Relaxed structures from a DFT study of these cases:
- methoxo(methyl)bis(methylcyclopentadienyl)hafnium adsorbed on a full inhibitor layer of acetic acid (bound by AcOH → C2H3O2* + ½ H2; 6.7 per nm²) on bare Cu(111)
- the reaction [C2H3O2]* + Hf(MeCp)2Me(OMe) → Me* + [C2H3O2]Hf(MeCp)2(OMe)* (Hf(MeCp)2Me(OMe) = methoxo(methyl)bis(methylcyclopentadienyl)hafnium) at a full inhibitor layer of acetic acid (bound by AcOH → C2H3O2* + ½ H2; 6.7 per nm²) on bare Cu(111)
- the reaction Hf(MeCp)2Me(OMe) → Hf(MeCp)2(OMe)* + Me* (Hf(MeCp)2Me(OMe) = methoxo(methyl)bis(methylcyclopentadienyl)hafnium) at a full inhibitor layer of acetic acid (bound by AcOH → C2H3O2* + ½ H2; 6.7 per nm²) on bare Cu(111)
- methoxo(methyl)bis(methylcyclopentadienyl)hafnium adsorbed on a full inhibitor layer of acetic acid (bound by AcOH → C2H3O2* + ½ H2; 6.7 per nm²), less one molecule per cell, on bare Cu(111)
- the reaction [C2H3O2]* + Hf(MeCp)2Me(OMe) → Me* + [C2H3O2]Hf(MeCp)2(OMe)* (Hf(MeCp)2Me(OMe) = methoxo(methyl)bis(methylcyclopentadienyl)hafnium) at a full inhibitor layer of acetic acid (bound by AcOH → C2H3O2* + ½ H2; 6.7 per nm²), less one molecule per cell, on bare Cu(111)
- the reaction Hf(MeCp)2Me(OMe) → Hf(MeCp)2(OMe)* + Me* (Hf(MeCp)2Me(OMe) = methoxo(methyl)bis(methylcyclopentadienyl)hafnium) at a full inhibitor layer of acetic acid (bound by AcOH → C2H3O2* + ½ H2; 6.7 per nm²), less one molecule per cell, on bare Cu(111)

They can include metastable forms and reference structures, such as a clean host or a free molecule. Learned potentials proposed many of the starting structures, and made any amorphous part.

A slab (C18Cu108H27O18), relaxed in r2SCAN+rVV10 with the first 54 atoms held:
171
Lattice="13.0813 0 0 -6.5407 11.3288 0 0 0 25" pbc="T T F"
Cu 2.907 0 6
Cu 7.267 0 6
Cu 11.628 0 6
Cu 0.727 1.259 6
Cu 5.087 1.259 6
Cu 9.448 1.259 6
Cu -1.454 2.518 6
Cu 2.907 2.518 6
Cu 7.267 2.518 6
Cu 0.727 3.776 6
Cu 5.087 3.776 6
Cu 9.448 3.776 6
Cu -1.454 5.035 6
Cu 2.907 5.035 6
Cu 7.267 5.035 6
Cu -3.634 6.294 6
Cu 0.727 6.294 6
Cu 5.087 6.294 6
Cu -1.454 7.553 6
Cu 2.907 7.553 6
Cu 7.267 7.553 6
Cu -3.634 8.811 6
Cu 0.727 8.811 6
Cu 5.087 8.811 6
Cu -5.814 10.07 6
Cu -1.453 10.07 6
Cu 2.907 10.07 6
Cu 1.454 0 8.056
Cu 5.814 0 8.056
Cu 10.174 0 8.056
Cu -0.727 1.259 8.056
Cu 3.634 1.259 8.056
Cu 7.994 1.259 8.056
Cu 1.454 2.518 8.056
Cu 5.814 2.518 8.056
Cu 10.174 2.518 8.056
Cu -0.727 3.776 8.056
Cu 3.634 3.776 8.056
Cu 7.994 3.776 8.056
Cu -2.907 5.035 8.056
Cu 1.454 5.035 8.056
Cu 5.814 5.035 8.056
Cu -0.727 6.294 8.056
Cu 3.634 6.294 8.056
Cu 7.994 6.294 8.056
Cu -2.907 7.553 8.056
Cu 1.454 7.553 8.056
Cu 5.814 7.553 8.056
Cu -5.087 8.811 8.056
Cu -0.727 8.811 8.056
Cu 3.634 8.811 8.056
Cu -2.907 10.07 8.056
Cu 1.454 10.07 8.056
Cu 5.814 10.07 8.056
Cu 8.7 -0.001 10.099
Cu 2.158 1.232 10.108
Cu 6.521 1.21 10.118
Cu 10.905 1.226 10.096
Cu 0.022 2.51 10.111
Cu 4.368 2.496 10.115
Cu 8.742 2.504 10.101
Cu 6.528 3.746 10.065
Cu 2.162 3.773 10.105
Cu 10.889 3.779 10.102
Cu 4.341 5.019 10.127
Cu 8.696 5.016 10.11
Cu -2.205 6.27 10.105
Cu 6.526 6.274 10.098
Cu -0.007 7.513 10.07
Cu 4.337 7.518 10.11
Cu -4.355 7.555 10.092
Cu -2.186 8.828 10.11
Cu 2.177 8.778 10.069
Cu 6.548 8.785 10.105
Cu -0.02 10.076 10.109
Cu 4.343 10.061 10.052
Cu 6.54 11.294 10.123
Cu -0.016 5.021 10.176
Cu 2.166 6.261 10.156
Cu -4.371 10.06 10.171
Cu -2.217 11.322 10.161
Cu 7.287 2.449 12.04
Cu 11.618 2.514 12.042
Cu 0.695 8.792 12.023
Cu 5.046 8.799 12.031
Cu 2.865 10.027 12.04
Cu 9.486 1.251 12.135
Cu 2.904 2.496 12.057
Cu 5.086 3.74 12.126
Cu 7.227 4.95 12.09
Cu 9.413 6.279 12.108
Cu -1.462 7.539 12.054
Cu 7.268 7.507 12.113
Cu 5.07 11.291 12.121
Cu 2.858 0.027 12.228
Cu 0.665 1.239 12.15
Cu 5.106 1.266 12.193
Cu 0.71 3.754 12.2
Cu 9.412 3.755 12.165
Cu -1.504 5.036 12.196
Cu 2.912 4.989 12.185
Cu 0.693 6.309 12.199
Cu 5.067 6.337 12.152
Cu 2.876 7.549 12.177
Cu -3.58 8.813 12.168
Cu 7.265 9.983 12.21
Cu -1.422 10.068 12.183
Cu 0.787 11.295 12.235
O 6.194 4.289 13.803
O 8.299 6.741 13.847
O 4.76 10.016 13.765
O 0.46 1.011 14.097
O 9.686 1.116 14.081
O 5.24 1.196 14.149
O 9.398 3.897 14.127
O 2.958 4.664 14.138
O -1.772 5.077 14.144
O 5.328 6.322 14.149
O 0.634 6.856 14.102
O 2.629 7.889 14.116
O -3.509 8.556 14.14
O -1.321 10.276 14.112
O 2.569 0.26 14.179
O 0.891 3.792 14.157
O 6.88 9.482 14.207
O 1.365 11.085 14.178
C 5.785 5.24 14.568
C -4.185 7.609 14.585
C 5.684 9.605 14.555
C 5.204 0.06 14.703
C 8.835 0.433 14.706
C 1.478 0.595 14.714
C 1.925 4.222 14.724
C 10.401 4.399 14.702
C 1.547 7.532 14.66
H 4.763 8.228 15.818
C 5.245 9.204 15.929
C 5.891 4.972 16.037
H 0.707 8.929 15.968
C 8.756 7.432 16.066
C 1.276 7.999 16.063
C 5.147 0.013 16.205
C 1.392 0.467 16.212
C 8.902 0.466 16.211
H 11.195 3.219 16.24
C 10.575 4.118 16.172
C 1.97 4.199 16.23
H 5.317 4.071 16.26
H 6.935 4.762 16.277
H 7.695 7.461 16.318
H 4.501 9.904 16.306
H 9.13 6.447 16.35
H 9.887 0.784 16.546
H 2.698 3.448 16.547
H -5.014 10.743 16.468
H -2.221 10.696 16.5
H 0.434 0.823 16.582
H 5.025 1.008 16.626
H 8.164 1.195 16.558
H 0.993 3.959 16.644
H 2.318 5.164 16.599
H 5.522 5.811 16.623
H 0.659 7.279 16.598
H -3.784 8.208 16.601
H 2.203 8.203 16.596
H 6.089 9.127 16.611
H 2.099 10.825 16.632
H -0.471 10.895 16.579
H 2.207 1.023 16.677
H 9.619 3.911 16.651
H -1.977 4.932 16.664

A slab (C32Cu108H47HfO19), relaxed in r2SCAN+rVV10 with the first 54 atoms held:
207
Lattice="13.0813 0 0 -6.5407 11.3288 0 0 0 30" pbc="T T F"
Cu 2.907 0 6
Cu 7.267 0 6
Cu 11.628 0 6
Cu 0.727 1.259 6
Cu 5.087 1.259 6
Cu 9.448 1.259 6
Cu -1.454 2.518 6
Cu 2.907 2.518 6
Cu 7.267 2.518 6
Cu 0.727 3.776 6
Cu 5.087 3.776 6
Cu 9.448 3.776 6
Cu -1.454 5.035 6
Cu 2.907 5.035 6
Cu 7.267 5.035 6
Cu -3.634 6.294 6
Cu 0.727 6.294 6
Cu 5.087 6.294 6
Cu -1.454 7.553 6
Cu 2.907 7.553 6
Cu 7.267 7.553 6
Cu -3.634 8.811 6
Cu 0.727 8.811 6
Cu 5.087 8.811 6
Cu -5.814 10.07 6
Cu -1.453 10.07 6
Cu 2.907 10.07 6
Cu 1.454 0 8.056
Cu 5.814 0 8.056
Cu 10.174 0 8.056
Cu -0.727 1.259 8.056
Cu 3.634 1.259 8.056
Cu 7.994 1.259 8.056
Cu 1.454 2.518 8.056
Cu 5.814 2.518 8.056
Cu 10.174 2.518 8.056
Cu -0.727 3.776 8.056
Cu 3.634 3.776 8.056
Cu 7.994 3.776 8.056
Cu -2.907 5.035 8.056
Cu 1.454 5.035 8.056
Cu 5.814 5.035 8.056
Cu -0.727 6.294 8.056
Cu 3.634 6.294 8.056
Cu 7.994 6.294 8.056
Cu -2.907 7.553 8.056
Cu 1.454 7.553 8.056
Cu 5.814 7.553 8.056
Cu -5.087 8.811 8.056
Cu -0.727 8.811 8.056
Cu 3.634 8.811 8.056
Cu -2.907 10.07 8.056
Cu 1.454 10.07 8.056
Cu 5.814 10.07 8.056
Cu 10.897 3.76 10.036
Cu 10.91 1.243 10.074
Cu 0.005 2.495 10.09
Cu 8.699 2.515 10.064
Cu 6.531 3.718 10.096
Cu 2.2 3.77 10.104
Cu -0.009 5.041 10.111
Cu 4.357 5.029 10.128
Cu 8.709 5.024 10.115
Cu -2.21 6.262 10.104
Cu 6.522 6.258 10.07
Cu -4.341 7.536 10.084
Cu 0.004 7.533 10.123
Cu 4.357 7.532 10.119
Cu -2.202 8.821 10.114
Cu 2.155 8.783 10.09
Cu 6.548 8.807 10.065
Cu 4.358 10.052 10.071
Cu 2.144 11.298 10.064
Cu 6.538 11.319 10.13
Cu 6.517 1.221 10.15
Cu 2.179 1.263 10.161
Cu 4.352 2.492 10.171
Cu 2.162 6.284 10.166
Cu -0.017 10.044 10.157
Cu -4.372 10.065 10.161
Cu -2.212 11.321 10.161
Cu 9.44 1.232 11.994
Cu 0.732 3.766 12.05
Cu 7.268 7.509 11.998
Cu 2.908 10.047 12.037
Cu 11.544 0.03 12.127
Cu 11.6 2.537 12.085
Cu 9.481 3.74 12.087
Cu 5.112 3.763 12.131
Cu -1.494 4.979 12.124
Cu 7.288 4.972 12.08
Cu -1.489 7.488 12.05
Cu 2.942 7.577 12.144
Cu 5.122 8.819 12.079
Cu 5.088 1.23 12.217
Cu 0.653 1.281 12.169
Cu 7.325 2.447 12.161
Cu 2.903 2.56 12.224
Cu 2.921 5.076 12.155
Cu 5.133 6.343 12.183
Cu 9.413 6.251 12.21
Cu 0.714 8.723 12.18
Cu -3.66 8.755 12.176
Cu -1.479 10.01 12.165
Cu 7.217 10.046 12.167
Cu -3.713 11.325 12.214
Cu 0.769 11.254 12.187
Cu 0.654 6.226 12.283
C 10.877 3.644 13.756
O 6.201 4.314 13.781
O 6.154 9.473 13.913
O 8.044 2.229 14.042
O 3.175 8.172 14.045
O 0.574 1.247 14.148
H 11.415 2.756 14.132
O 3.119 5.107 14.1
O -4.046 8.552 14.095
O 0.976 8.586 14.133
O -1.466 10.137 14.096
O 4.63 11.105 14.106
O 1.354 11.324 14.115
O 2.467 0.044 14.154
O 5.185 1.053 14.182
O 2.875 2.884 14.189
H 9.86 3.589 14.167
H -1.717 4.51 14.212
O 8.919 6.313 14.203
O 5.656 6.438 14.209
H -1.799 7.118 14.328
O 0.403 5.724 14.399
C 8.105 1.119 14.644
C 5.992 5.299 14.582
C 5.341 10.19 14.587
C 1.555 0.694 14.723
C 2.977 4.021 14.722
C -4.275 7.475 14.698
C 2.093 8.373 14.666
C -1.414 11.238 14.707
C -1.296 7.146 15.301
H -0.781 8.109 15.321
C -0.295 6.044 15.364
C 6.225 4.974 16.029
C 8.515 1.143 16.091
H 9.605 1.079 16.114
H 9.973 4.813 16.102
H -2.029 7.083 16.103
C 8.341 7.611 16.125
H 7.254 7.717 16.093
C 5.257 9.895 16.057
C 1.647 0.805 16.223
C 2.904 4.095 16.224
H 7.301 4.84 16.166
C 2.124 8.302 16.17
H 5.226 8.813 16.192
C -1.406 11.141 16.212
H -1.494 2.665 16.268
H 5.754 4.019 16.259
H 2.605 1.262 16.469
H 1.865 3.948 16.525
O -0.164 5.427 16.511
H 1.64 7.369 16.466
H 3.141 8.294 16.549
H 6.157 10.272 16.545
H 4.381 10.366 16.499
H -0.567 10.513 16.517
H -2.325 10.646 16.529
H 8.108 0.285 16.623
H 0.839 1.413 16.625
H 8.22 2.077 16.567
H 3.238 5.072 16.569
H -4.32 8.515 16.565
H 1.561 9.134 16.595
H 5.215 0.794 16.677
H 3.507 3.304 16.671
H 5.858 5.76 16.686
H 8.589 6.732 16.717
H -4.904 11.136 16.667
C 10.196 4.254 17.002
C 11.042 3.111 17.088
H -0.169 7.984 17.802
C 9.707 4.522 18.292
Hf -0.88 4.922 18.346
H -0.415 1.254 18.412
C 11.046 2.654 18.423
H 2.318 6.127 18.533
H 9.049 5.331 18.571
C -0.425 7.397 18.67
H -2.648 7.521 18.685
H 11.095 0.561 18.815
O 0.594 3.764 18.818
C 11.734 1.44 18.944
H 2.61 3.476 19.023
C -1.739 7.137 19.124
C 10.261 3.559 19.18
H 2.366 7.736 19.242
C 1.983 6.724 19.385
C 0.493 6.732 19.515
C 1.671 3.301 19.562
H 1.582 2.223 19.745
H 11.96 1.536 20.007
H 10.073 3.485 20.241
C -1.641 6.312 20.272
H 2.446 6.309 20.281
H 1.738 3.808 20.533
C -0.271 6.059 20.504
H -2.466 5.948 20.865
H 0.136 5.447 21.297
